Relaxed structures: P63/mcm Ti5Si3(10-10) on Pm-3m MgAg(100)

3 cells of Ti5Si3(10-10) on 10 of MgAg(100), with [1-210] along [012]; the film is strained by −1.2% and −4.0% in the plane and +1.4% along its normal. The learned potential PET-MAD placed the film on the substrate, for up to three pairs of terminations. DFT then relaxed up to 6 Å on each side of the interface, with the rest of the substrate held and the rest of the film rigid, and the same atoms of each slab alone.

The interface (40 Ag, 40 Mg, 36 Si and 60 Ti atoms), relaxed in r2SCAN+rVV10:
176
Lattice="3.2858 6.5716 0 -13.1432 6.5716 0 0 0 38.4" pbc="T T F"
Mg -0.001 0 6.882
Mg -6.572 3.285 6.882
Mg -3.286 3.285 6.882
Mg -0.001 3.285 6.882
Mg -9.858 6.571 6.882
Mg -6.572 6.571 6.882
Mg -3.286 6.571 6.882
Mg -0.001 6.571 6.882
Mg -9.858 9.857 6.882
Mg -6.572 9.857 6.882
Ag -1.643 1.644 8.428
Ag -8.214 4.93 8.428
Ag -4.929 4.93 8.428
Ag -1.643 4.93 8.428
Ag 1.643 4.93 8.428
Ag -11.5 8.215 8.428
Ag -8.214 8.215 8.428
Ag -4.929 8.215 8.428
Ag -1.643 8.215 8.428
Ag -8.214 11.501 8.428
Mg 0 0 10.096
Mg -6.571 3.285 10.096
Mg -3.285 3.285 10.096
Mg 0 3.285 10.096
Mg -9.857 6.571 10.096
Mg -6.571 6.571 10.096
Mg -3.285 6.571 10.096
Mg 0 6.571 10.096
Mg -9.857 9.857 10.096
Mg -6.571 9.857 10.096
Ag -1.643 1.643 11.695
Ag -8.215 4.929 11.695
Ag -4.929 4.929 11.695
Ag -1.643 4.929 11.695
Ag 1.643 4.929 11.695
Ag -11.5 8.214 11.695
Ag -8.214 8.214 11.695
Ag -4.929 8.214 11.695
Ag -1.643 8.214 11.695
Ag -8.214 11.5 11.695
Mg 0 0 13.338
Mg -6.572 3.286 13.338
Mg -3.286 3.286 13.338
Mg 0 3.286 13.338
Mg -9.857 6.572 13.338
Mg -6.572 6.572 13.338
Mg -3.286 6.572 13.338
Mg 0 6.572 13.338
Mg -9.857 9.857 13.338
Mg -6.572 9.857 13.338
Ag -8.262 4.847 14.906
Ag -5.013 4.871 14.918
Ag -4.839 8.272 14.919
Ag -1.595 8.298 14.906
Ag -1.505 1.653 15.005
Ag -8.342 11.497 15.004
Ag -1.254 5.029 15.146
Ag -8.606 8.106 15.15
Ag 1.666 4.9 15.289
Ag -11.519 8.246 15.281
Mg -3.179 3.512 16.296
Mg -6.618 6.468 16.321
Mg -3.229 6.677 16.322
Mg -6.681 9.624 16.292
Mg -6.572 3.288 16.884
Mg -13.134 6.575 16.948
Mg -9.922 5.965 16.977
Mg 0.081 7.169 16.965
Mg 0.047 3.13 17.301
Mg -9.878 10.018 17.303
Ag -1.489 5.316 18.046
Ag -8.347 7.826 18.048
Ag -4.436 5.165 18.099
Ag -5.391 7.978 18.096
Ag 1.431 5.358 18.56
Ag -11.262 7.789 18.559
Ag -2.587 2.847 18.706
Ag -7.132 5.329 18.7
Ag -2.687 7.823 18.694
Ag -7.231 10.287 18.711
Ti -0.665 1.34 20.162
Ti -9.422 5.842 20.249
Ti -0.397 7.303 20.248
Ti -9.153 11.805 20.16
Ti -5.073 3.552 20.266
Ti -4.745 9.594 20.265
Ti -0.544 4.342 20.544
Ti -9.274 8.803 20.545
Ti -11.48 9.859 20.539
Ti -2.75 5.429 20.558
Ti -4.909 6.574 20.583
Ti -7.068 7.717 20.559
Si 1.569 5.799 21.123
Si -11.387 7.347 21.124
Si -2.627 2.908 21.195
Si -6.996 5.173 21.217
Si -2.821 7.972 21.214
Si -7.191 10.237 21.198
Si -0.074 2.555 22.42
Si -9.743 10.591 22.42
Si -4.45 4.752 22.465
Si -1.016 6.169 22.457
Si -8.8 6.976 22.458
Si -5.367 8.394 22.465
Ti -13.123 6.573 22.848
Ti -6.551 3.287 22.886
Ti -8.737 4.404 22.893
Ti -10.929 5.509 22.869
Ti 1.112 7.636 22.868
Ti -1.08 8.742 22.892
Ti 0.974 4.636 23.427
Ti -10.79 8.51 23.427
Ti -2.027 4.101 23.463
Ti -6.4 6.331 23.486
Ti -3.417 6.816 23.485
Ti -7.79 9.044 23.464
Si -2.913 2.324 25.039
Ti -0.221 2.256 25.011
Ti -4.601 4.434 25.028
Si -7.296 4.532 25.044
Si 1.872 6.42 25.03
Ti -0.833 6.496 25.023
Ti -8.984 6.649 25.023
Si -11.688 6.726 25.03
Si -2.52 8.614 25.044
Ti -5.215 8.712 25.029
Si -6.903 10.822 25.039
Ti -9.595 10.889 25.011
Ti -2.037 4.1 26.671
Ti 0.984 4.665 26.671
Ti -6.418 6.291 26.671
Ti -3.397 6.855 26.671
Ti -10.799 8.481 26.671
Ti -7.778 9.046 26.671
Ti -2.169 1.097 27.179
Ti -4.361 2.191 27.18
Ti -6.55 3.287 27.179
Ti -8.742 4.382 27.18
Ti -10.931 5.478 27.179
Ti -13.123 6.572 27.18
Si -0.075 2.548 27.6
Si -4.456 4.738 27.6
Si -0.977 6.215 27.601
Si -8.837 6.929 27.6
Si -5.358 8.405 27.601
Si -9.739 10.596 27.601
Si -2.628 2.916 28.967
Si -7.009 5.106 28.967
Si 1.574 5.846 28.968
Si -11.39 7.297 28.967
Si -2.807 8.037 28.968
Si -7.188 10.228 28.968
Ti -0.526 4.381 29.398
Ti -2.717 5.476 29.396
Ti -4.907 6.572 29.398
Ti -7.098 7.667 29.396
Ti -9.288 8.762 29.398
Ti -11.479 9.857 29.396
Ti -0.652 1.392 29.957
Ti -5.034 3.583 29.957
Ti -9.415 5.773 29.957
Ti -0.401 7.37 29.961
Ti -4.782 9.561 29.961
Ti -9.163 11.751 29.961
Ti -2.476 3.222 31.423
Ti -6.858 5.412 31.423
Ti 1.421 5.541 31.424
Ti -11.239 7.603 31.423
Ti -2.96 7.731 31.424
Ti -7.341 9.922 31.424
Si 0.237 3.173 31.584
Si -4.144 5.364 31.584
Si -1.293 5.591 31.586
Si -8.525 7.554 31.584
Si -5.674 7.782 31.586
Si -10.055 9.973 31.586

The strained slab of P63/mcm Ti5Si3(10-10) alone (36 Si and 60 Ti atoms), relaxed in r2SCAN+rVV10:
96
Lattice="3.2858 6.5716 0 -13.1432 6.5716 0 0 0 25.6" pbc="T T F"
Ti -0.621 1.441 7.132
Ti -5.003 3.631 7.132
Ti -9.384 5.821 7.132
Ti -0.42 7.329 7.131
Ti -4.802 9.519 7.131
Ti -9.183 11.71 7.131
Ti -0.521 4.385 7.508
Ti -2.712 5.48 7.513
Ti -4.902 6.575 7.509
Ti -7.093 7.671 7.513
Ti -9.283 8.765 7.508
Ti -11.474 9.861 7.514
Si -2.616 2.929 7.927
Si -6.997 5.119 7.926
Si 1.573 5.841 7.927
Si -11.378 7.31 7.926
Si -2.808 8.031 7.927
Si -7.189 10.221 7.928
Si -0.058 2.578 9.363
Si -4.438 4.768 9.362
Si -0.985 6.192 9.362
Si -8.82 6.959 9.362
Si -5.366 8.383 9.362
Si -9.746 10.573 9.362
Ti -2.164 1.099 9.726
Ti -4.354 2.194 9.725
Ti -6.545 3.29 9.726
Ti -8.736 4.385 9.725
Ti -10.926 5.48 9.726
Ti -13.117 6.575 9.724
Ti -2.032 4.103 10.307
Ti 0.99 4.667 10.307
Ti -6.413 6.293 10.306
Ti -3.391 6.857 10.307
Ti -10.794 8.484 10.307
Ti -7.772 9.047 10.308
Ti -0.221 2.249 11.898
Si -2.917 2.333 11.901
Ti -4.602 4.439 11.898
Si -7.299 4.524 11.901
Si 1.875 6.437 11.901
Ti -0.821 6.521 11.898
Ti -8.983 6.63 11.898
Si -11.68 6.714 11.901
Si -2.506 8.628 11.901
Ti -5.202 8.712 11.898
Si -6.887 10.818 11.901
Ti -9.583 10.902 11.898
Ti -2.031 4.103 13.537
Ti 0.99 4.667 13.537
Ti -6.412 6.294 13.537
Ti -3.392 6.858 13.537
Ti -10.793 8.484 13.537
Ti -7.773 9.049 13.537
Ti -2.163 1.1 14.046
Ti -4.356 2.194 14.047
Ti -6.545 3.29 14.046
Ti -8.737 4.385 14.047
Ti -10.926 5.481 14.046
Ti -13.118 6.575 14.047
Si -0.069 2.551 14.466
Si -4.45 4.741 14.466
Si -0.971 6.218 14.467
Si -8.831 6.932 14.466
Si -5.352 8.408 14.467
Si -9.733 10.599 14.467
Si -2.622 2.918 15.833
Si -7.003 5.109 15.833
Si 1.58 5.849 15.835
Si -11.384 7.299 15.833
Si -2.802 8.04 15.835
Si -7.183 10.23 15.835
Ti -0.52 4.384 16.264
Ti -2.712 5.479 16.263
Ti -4.901 6.574 16.264
Ti -7.093 7.669 16.263
Ti -9.282 8.765 16.264
Ti -11.474 9.86 16.263
Ti -0.647 1.395 16.823
Ti -5.028 3.585 16.823
Ti -9.409 5.776 16.823
Ti -0.395 7.373 16.828
Ti -4.776 9.564 16.828
Ti -9.157 11.754 16.828
Ti -2.471 3.225 18.29
Ti -6.852 5.415 18.29
Ti 1.427 5.543 18.291
Ti -11.233 7.606 18.29
Ti -2.954 7.734 18.291
Ti -7.335 9.925 18.291
Si 0.243 3.176 18.45
Si -4.139 5.367 18.45
Si -1.287 5.594 18.452
Si -8.52 7.557 18.45
Si -5.668 7.785 18.452
Si -10.049 9.975 18.452

The interface (40 Ag, 40 Mg, 36 Si and 60 Ti atoms), relaxed in r2SCAN+rVV10:
176
Lattice="3.2858 6.5716 0 -13.1432 6.5716 0 0 0 38.4" pbc="T T F"
Mg -0.001 0 6.86
Mg -6.572 3.285 6.86
Mg -3.286 3.285 6.86
Mg -0.001 3.285 6.86
Mg -9.858 6.571 6.86
Mg -6.572 6.571 6.86
Mg -3.286 6.571 6.86
Mg -0.001 6.571 6.86
Mg -9.858 9.857 6.86
Mg -6.572 9.857 6.86
Ag -1.643 1.644 8.405
Ag -8.214 4.93 8.405
Ag -4.929 4.93 8.405
Ag -1.643 4.93 8.405
Ag 1.643 4.93 8.405
Ag -11.5 8.215 8.405
Ag -8.214 8.215 8.405
Ag -4.929 8.215 8.405
Ag -1.643 8.215 8.405
Ag -8.214 11.501 8.405
Mg 0 0 10.074
Mg -6.571 3.285 10.074
Mg -3.285 3.285 10.074
Mg 0 3.285 10.074
Mg -9.857 6.571 10.074
Mg -6.571 6.571 10.074
Mg -3.285 6.571 10.074
Mg 0 6.571 10.074
Mg -9.857 9.857 10.074
Mg -6.571 9.857 10.074
Ag -1.643 1.643 11.673
Ag -8.215 4.929 11.673
Ag -4.929 4.929 11.673
Ag -1.643 4.929 11.673
Ag 1.643 4.929 11.673
Ag -11.5 8.214 11.673
Ag -8.214 8.214 11.673
Ag -4.929 8.214 11.673
Ag -1.643 8.214 11.673
Ag -8.214 11.5 11.673
Mg 0 0 13.316
Mg -6.572 3.286 13.316
Mg -3.286 3.286 13.316
Mg 0 3.286 13.316
Mg -9.857 6.572 13.316
Mg -6.572 6.572 13.316
Mg -3.286 6.572 13.316
Mg 0 6.572 13.316
Mg -9.857 9.857 13.316
Mg -6.572 9.857 13.316
Ag -8.214 4.929 14.866
Ag -4.884 8.178 14.9
Ag -8.26 8.254 14.901
Ag -4.912 4.911 14.954
Ag -1.671 8.111 14.985
Ag -11.471 8.325 14.982
Ag -8.232 11.517 14.954
Ag -1.607 4.828 15.112
Ag 1.609 5.032 15.11
Ag -1.643 1.646 15.182
Mg -6.645 6.58 16.385
Mg -6.498 9.853 16.387
Mg -6.618 3.309 16.493
Mg -9.814 6.553 16.491
Mg -3.524 3.14 16.63
Mg -3.309 6.484 16.586
Mg -12.901 6.726 16.622
Mg -9.837 9.946 16.587
Mg 0.186 3.348 16.95
Mg -0.182 6.522 16.947
Ag -8.127 8.248 17.896
Ag -5.016 8.186 17.895
Ag -5.229 5.121 18.047
Ag -7.922 11.305 18.045
Ag -1.636 1.651 18.225
Ag -1.967 4.58 18.198
Ag -8.216 4.941 18.238
Ag 1.974 5.296 18.191
Ag -11.044 8.224 18.36
Ag -2.1 8.206 18.355
Si 0.153 2.312 19.97
Si -8.749 6.786 19.989
Si -0.14 7.582 19.968
Si -4.383 9.677 19.983
Si -4.174 4.521 20.115
Si -8.95 11.946 20.115
Ti 0.007 4.946 20.296
Ti -4.363 7.114 20.349
Ti -6.567 8.234 20.295
Ti -8.766 9.35 20.349
Ti -2.176 6.111 20.408
Ti -10.951 10.352 20.405
Ti -2.235 3.064 20.89
Ti -6.656 5.258 20.875
Ti 2.248 6.826 20.885
Ti -6.474 11.208 20.882
Ti -11.108 7.378 21.12
Ti -2.023 9.087 21.11
Ti 0.242 2.674 22.539
Si -1.402 4.813 22.524
Si 1.417 5.08 22.523
Ti -8.503 7.048 22.54
Si -5.809 7.012 22.511
Ti -0.228 7.222 22.538
Ti -4.625 9.42 22.537
Si -7.32 9.454 22.512
Ti -4.114 4.907 22.598
Si -2.958 7.284 22.555
Si -10.171 9.185 22.557
Ti -9.015 11.559 22.598
Ti -2.318 3.037 24.142
Ti -6.698 5.228 24.144
Ti 2.333 6.86 24.141
Ti -6.431 11.24 24.143
Ti -11.075 7.418 24.174
Ti -2.053 9.05 24.173
Ti 0.008 4.948 24.698
Ti -2.185 6.039 24.693
Ti -4.383 7.136 24.7
Ti -6.564 8.233 24.688
Ti -8.746 9.332 24.701
Ti -10.944 10.429 24.695
Si 0.103 2.396 25.11
Si -4.279 4.586 25.11
Si -8.66 6.777 25.11
Si -0.087 7.501 25.109
Si -4.469 9.691 25.109
Si -8.85 11.882 25.109
Si -1.729 4.215 26.506
Si 1.744 5.681 26.506
Si -6.11 6.405 26.506
Si -2.637 7.872 26.506
Si -10.491 8.596 26.506
Si -7.018 10.062 26.506
Ti -1.635 1.662 26.904
Ti -3.826 2.758 26.907
Ti -6.016 3.853 26.904
Ti -8.207 4.949 26.907
Ti -10.397 6.043 26.904
Ti -12.588 7.139 26.907
Ti 0.685 3.566 27.432
Ti -3.696 5.756 27.432
Ti -0.671 6.331 27.431
Ti -8.077 7.947 27.432
Ti -5.052 8.521 27.431
Ti -9.433 10.712 27.431
Ti -1.852 3.971 29.024
Ti 1.867 5.924 29.026
Ti -6.233 6.161 29.024
Ti -2.514 8.115 29.026
Ti -10.614 8.352 29.024
Ti -6.895 10.306 29.026
Si -0.2 1.801 29.082
Si -4.581 3.992 29.082
Si -8.962 6.182 29.082
Si 0.215 8.095 29.084
Si -4.166 10.286 29.084
Si -8.547 12.476 29.084
Ti 0.676 3.551 30.745
Ti -3.705 5.742 30.745
Ti -8.086 7.932 30.745
Ti -0.664 6.35 30.751
Ti -5.045 8.541 30.751
Ti -9.426 10.731 30.751
Ti -1.633 1.662 31.275
Ti -3.832 2.759 31.269
Ti -6.014 3.853 31.275
Ti -8.213 4.949 31.269
Ti -10.395 6.043 31.275
Ti -12.594 7.14 31.269
Si -1.736 4.212 31.607
Si 1.741 5.688 31.61
Si -6.117 6.402 31.607
Si -2.64 7.878 31.61
Si -10.498 8.593 31.607
Si -7.021 10.069 31.61

The strained slab of P63/mcm Ti5Si3(10-10) alone (36 Si and 60 Ti atoms), relaxed in r2SCAN+rVV10:
96
Lattice="3.2858 6.5716 0 -13.1432 6.5716 0 0 0 25.6" pbc="T T F"
Si 0.102 2.404 6.989
Si -4.279 4.595 6.989
Si -8.66 6.785 6.989
Si -0.084 7.508 6.99
Si -4.465 9.698 6.99
Si -8.847 11.889 6.991
Ti 0.009 4.956 7.338
Ti -2.182 6.051 7.339
Ti -4.372 7.146 7.337
Ti -6.563 8.242 7.34
Ti -8.753 9.337 7.338
Ti -10.944 10.432 7.339
Ti -2.316 3.045 7.909
Ti -6.696 5.235 7.909
Ti 2.333 6.867 7.909
Ti -11.078 7.426 7.909
Ti -2.048 9.057 7.909
Ti -6.429 11.248 7.91
Si -1.435 4.804 9.512
Si 1.453 5.107 9.512
Si -5.816 6.995 9.512
Si -2.928 7.297 9.512
Si -10.197 9.186 9.512
Si -7.31 9.488 9.512
Ti 0.254 2.708 9.569
Ti -4.127 4.898 9.569
Ti -8.508 7.089 9.569
Ti -0.237 7.203 9.569
Ti -4.618 9.394 9.569
Ti -8.999 11.585 9.569
Ti -2.316 3.043 11.153
Ti -6.697 5.234 11.153
Ti 2.333 6.868 11.153
Ti -11.078 7.425 11.153
Ti -2.048 9.058 11.153
Ti -6.429 11.249 11.153
Ti 0.009 4.955 11.678
Ti -2.182 6.051 11.677
Ti -4.372 7.146 11.678
Ti -6.563 8.241 11.677
Ti -8.754 9.336 11.678
Ti -10.944 10.432 11.677
Si 0.104 2.403 12.104
Si -4.277 4.593 12.104
Si -8.659 6.784 12.104
Si -0.086 7.508 12.103
Si -4.468 9.698 12.103
Si -8.849 11.889 12.103
Si -1.728 4.222 13.501
Si 1.746 5.689 13.5
Si -6.109 6.412 13.501
Si -2.636 7.879 13.5
Si -10.49 8.603 13.501
Si -7.017 10.069 13.5
Ti -1.634 1.669 13.899
Ti -3.825 2.765 13.901
Ti -6.015 3.86 13.899
Ti -8.206 4.956 13.901
Ti -10.396 6.051 13.899
Ti -12.587 7.146 13.901
Ti 0.686 3.573 14.426
Ti -3.695 5.763 14.426
Ti -0.67 6.338 14.425
Ti -8.076 7.954 14.426
Ti -5.051 8.529 14.425
Ti -9.432 10.719 14.425
Ti -1.851 3.978 16.018
Ti 1.868 5.932 16.02
Ti -6.232 6.168 16.018
Ti -2.513 8.122 16.02
Ti -10.613 8.359 16.018
Ti -6.894 10.313 16.02
Si -0.198 1.808 16.077
Si -4.58 3.999 16.077
Si -8.961 6.189 16.077
Si 0.216 8.102 16.079
Si -4.165 10.293 16.079
Si -8.546 12.483 16.079
Ti 0.677 3.558 17.739
Ti -3.704 5.749 17.739
Ti -0.663 6.357 17.746
Ti -8.085 7.939 17.739
Ti -5.044 8.548 17.746
Ti -9.425 10.738 17.746
Ti -1.631 1.669 18.269
Ti -3.831 2.766 18.263
Ti -6.013 3.86 18.269
Ti -8.212 4.956 18.263
Ti -10.394 6.05 18.269
Ti -12.593 7.147 18.263
Si -1.735 4.219 18.602
Si 1.742 5.695 18.604
Si -6.116 6.41 18.602
Si -2.639 7.886 18.604
Si -10.497 8.6 18.602
Si -7.02 10.076 18.604

The interface (40 Ag, 40 Mg, 36 Si and 60 Ti atoms), relaxed in r2SCAN+rVV10:
176
Lattice="3.2858 6.5716 0 -13.1432 6.5716 0 0 0 38.4" pbc="T T F"
Mg -0.001 0 7.008
Mg -6.572 3.285 7.008
Mg -3.286 3.285 7.008
Mg -0.001 3.285 7.008
Mg -9.858 6.571 7.008
Mg -6.572 6.571 7.008
Mg -3.286 6.571 7.008
Mg -0.001 6.571 7.008
Mg -9.858 9.857 7.008
Mg -6.572 9.857 7.008
Ag -1.643 1.644 8.554
Ag -8.214 4.93 8.554
Ag -4.929 4.93 8.554
Ag -1.643 4.93 8.554
Ag 1.643 4.93 8.554
Ag -11.5 8.215 8.554
Ag -8.214 8.215 8.554
Ag -4.929 8.215 8.554
Ag -1.643 8.215 8.554
Ag -8.214 11.501 8.554
Mg 0 0 10.222
Mg -6.571 3.285 10.222
Mg -3.285 3.285 10.222
Mg 0 3.285 10.222
Mg -9.857 6.571 10.222
Mg -6.571 6.571 10.222
Mg -3.285 6.571 10.222
Mg 0 6.571 10.222
Mg -9.857 9.857 10.222
Mg -6.571 9.857 10.222
Ag -1.643 1.643 11.822
Ag -8.215 4.929 11.822
Ag -4.929 4.929 11.822
Ag -1.643 4.929 11.822
Ag 1.643 4.929 11.822
Ag -11.5 8.214 11.822
Ag -8.214 8.214 11.822
Ag -4.929 8.214 11.822
Ag -1.643 8.214 11.822
Ag -8.214 11.5 11.822
Mg 0 0 13.464
Mg -6.572 3.286 13.464
Mg -3.286 3.286 13.464
Mg 0 3.286 13.464
Mg -9.857 6.572 13.464
Mg -6.572 6.572 13.464
Mg -3.286 6.572 13.464
Mg 0 6.572 13.464
Mg -9.857 9.857 13.464
Mg -6.572 9.857 13.464
Ag -8.207 4.873 14.93
Ag -8.223 11.56 14.928
Ag -1.702 1.742 15.133
Ag -5.015 4.899 15.134
Ag 1.73 4.961 15.14
Ag -5.068 8.024 15.14
Ag -1.587 8.117 15.134
Ag -11.358 8.406 15.143
Ag -1.645 4.93 15.224
Ag -8.219 8.21 15.196
Mg -9.826 6.443 16.608
Mg -6.605 9.975 16.59
Mg 0.139 0.329 16.686
Mg -3.425 9.539 16.681
Mg -3.506 3.289 16.901
Mg 0.062 3.369 16.898
Mg -3.357 6.497 16.892
Mg 0.213 6.574 16.905
Mg -6.885 5.953 17.014
Mg -9.537 10.495 17.023
Ag -5.399 7.881 17.971
Ag -11.032 8.565 17.97
Ag -8.219 8.22 18.124
Ag -1.651 4.934 18.177
Ag -1.864 1.766 18.715
Ag -1.446 8.105 18.712
Ag -6.011 4.076 18.938
Ag 2.69 5.792 18.931
Ag -10.91 5.906 18.982
Ag -5.562 10.54 18.979
Si -0.778 3.62 20.118
Si 1.848 3.769 20.101
Si -5.16 6.102 20.1
Si -2.533 6.25 20.116
Si -9.818 8.019 20.175
Si -6.632 8.419 20.175
Ti 0.649 1.41 20.291
Ti -3.559 3.762 20.252
Ti -7.932 6.101 20.267
Ti 0.247 6.109 20.253
Ti -3.958 8.462 20.294
Ti -8.522 10.337 20.266
Ti -1.811 1.913 21.787
Ti -6.144 4.198 21.797
Ti 2.835 5.672 21.794
Ti -1.499 7.957 21.787
Ti -10.555 6.284 21.869
Ti -5.896 10.157 21.868
Ti -1.655 4.935 22.242
Ti 0.522 3.819 22.307
Ti -3.832 6.051 22.306
Ti -6.021 7.153 22.316
Ti -8.226 8.221 22.279
Ti -10.432 9.289 22.315
Si 0.596 1.256 22.777
Si -3.743 3.496 22.762
Si -8.117 5.695 22.769
Si 0.433 6.374 22.762
Si -3.906 8.613 22.78
Si -8.336 10.746 22.768
Si -1.211 3.104 24.122
Si 2.259 4.556 24.137
Si -5.569 5.314 24.138
Si -2.1 6.767 24.122
Si -9.957 7.482 24.142
Si -6.497 8.959 24.142
Ti -3.298 1.649 24.553
Ti -5.475 2.76 24.56
Ti -7.671 3.856 24.558
Ti -9.87 4.935 24.551
Ti 2.165 7.111 24.56
Ti -8.782 12.585 24.558
Ti 1.208 2.451 25.081
Ti -3.157 4.664 25.088
Ti -0.153 5.206 25.087
Ti -7.537 6.857 25.1
Ti -4.519 7.419 25.081
Ti -8.916 9.585 25.099
Si 0.332 0.7 26.706
Ti -1.35 2.801 26.707
Si -4.049 2.89 26.706
Ti 2.422 4.878 26.707
Ti -5.731 4.991 26.707
Si -8.43 5.081 26.706
Si 0.738 6.98 26.706
Ti -1.959 7.069 26.707
Ti -10.112 7.182 26.707
Si -3.643 9.17 26.706
Ti -6.341 9.259 26.707
Si -8.025 11.361 26.706
Ti 1.217 2.464 28.296
Ti -3.164 4.654 28.296
Ti -0.147 5.21 28.294
Ti -7.545 6.845 28.296
Ti -4.528 7.401 28.294
Ti -8.909 9.591 28.294
Ti -3.298 1.649 28.871
Ti -7.679 3.839 28.871
Ti -12.06 6.03 28.871
Ti 2.178 7.123 28.873
Ti -2.204 9.314 28.873
Ti -6.585 11.504 28.873
Si -1.195 3.117 29.238
Si 2.267 4.559 29.239
Si -5.576 5.308 29.238
Si -2.114 6.749 29.239
Si -9.957 7.498 29.238
Si -6.495 8.94 29.239
Si 0.631 1.29 30.692
Si -3.75 3.48 30.692
Si -8.131 5.671 30.692
Si 0.437 6.382 30.687
Si -3.944 8.572 30.687
Si -8.325 10.763 30.687
Ti 0.535 3.837 31.036
Ti -1.655 4.933 31.038
Ti -3.847 6.028 31.036
Ti -6.036 7.123 31.038
Ti -8.228 8.218 31.036
Ti -10.417 9.314 31.038
Ti -1.773 1.959 31.466
Ti -6.154 4.149 31.466
Ti 2.84 5.712 31.47
Ti -10.535 6.34 31.466
Ti -1.541 7.903 31.47
Ti -5.922 10.093 31.47

The strained slab of P63/mcm Ti5Si3(10-10) alone (36 Si and 60 Ti atoms), relaxed in r2SCAN+rVV10:
96
Lattice="3.2858 6.5716 0 -13.1432 6.5716 0 0 0 25.6" pbc="T T F"
Si -0.925 3.748 7.128
Si -5.307 5.939 7.128
Si -2.392 6.133 7.128
Si -9.688 8.128 7.128
Si -6.773 8.323 7.128
Si -11.156 10.515 7.128
Ti 0.754 1.59 7.277
Ti -3.627 3.78 7.278
Ti -8.009 5.97 7.278
Ti 0.309 6.102 7.277
Ti -4.072 8.292 7.277
Ti -8.453 10.482 7.277
Ti -1.79 1.951 8.763
Ti -6.171 4.142 8.763
Ti 2.853 5.739 8.763
Ti -10.552 6.332 8.763
Ti -1.528 7.93 8.763
Ti -5.909 10.12 8.763
Ti 0.532 3.845 9.299
Ti -1.659 4.941 9.319
Ti -3.85 6.036 9.298
Ti -6.04 7.131 9.32
Ti -8.231 8.226 9.298
Ti -10.421 9.322 9.319
Si 0.616 1.288 9.754
Si -3.765 3.479 9.754
Si -8.146 5.669 9.754
Si 0.447 6.403 9.754
Si -3.934 8.593 9.754
Si -8.315 10.784 9.754
Si -1.201 3.105 11.118
Si 2.264 4.585 11.118
Si -5.582 5.295 11.119
Si -2.117 6.776 11.118
Si -9.963 7.486 11.118
Si -6.498 8.967 11.118
Ti -1.112 0.559 11.539
Ti -3.302 1.655 11.537
Ti -5.493 2.75 11.539
Ti -7.683 3.845 11.537
Ti -9.874 4.94 11.539
Ti -12.064 6.036 11.537
Ti 1.22 2.478 12.078
Ti -3.161 4.669 12.078
Ti -0.157 5.212 12.077
Ti -7.542 6.859 12.078
Ti -4.538 7.403 12.076
Ti -8.919 9.593 12.077
Si 0.328 0.705 13.689
Ti -1.354 2.806 13.691
Si -4.053 2.896 13.689
Ti 2.417 4.884 13.691
Ti -5.735 4.997 13.691
Si -8.434 5.086 13.689
Si 0.733 6.985 13.69
Ti -1.964 7.074 13.691
Ti -10.116 7.187 13.691
Si -3.648 9.176 13.69
Ti -6.345 9.265 13.691
Si -8.029 11.366 13.69
Ti 1.213 2.47 15.28
Ti -3.168 4.66 15.28
Ti -0.151 5.215 15.277
Ti -7.549 6.851 15.28
Ti -4.532 7.406 15.277
Ti -8.913 9.597 15.277
Ti -1.113 0.557 15.857
Ti -3.302 1.654 15.855
Ti -5.494 2.748 15.857
Ti -7.683 3.845 15.855
Ti -9.875 4.938 15.857
Ti -12.064 6.035 15.855
Si -1.199 3.122 16.222
Si 2.263 4.564 16.223
Si -5.58 5.313 16.222
Si -2.118 6.755 16.223
Si -9.961 7.503 16.222
Si -6.499 8.945 16.223
Si 0.627 1.295 17.676
Si -3.754 3.486 17.676
Si -8.136 5.676 17.676
Si 0.433 6.387 17.671
Si -3.948 8.578 17.671
Si -8.329 10.768 17.671
Ti 0.53 3.843 18.02
Ti -1.659 4.938 18.022
Ti -3.851 6.033 18.02
Ti -6.04 7.129 18.022
Ti -8.232 8.224 18.02
Ti -10.421 9.319 18.022
Ti -1.777 1.964 18.45
Ti -6.159 4.155 18.45
Ti -10.54 6.346 18.45
Ti 2.836 5.718 18.454
Ti -1.545 7.908 18.454
Ti -5.926 10.099 18.454
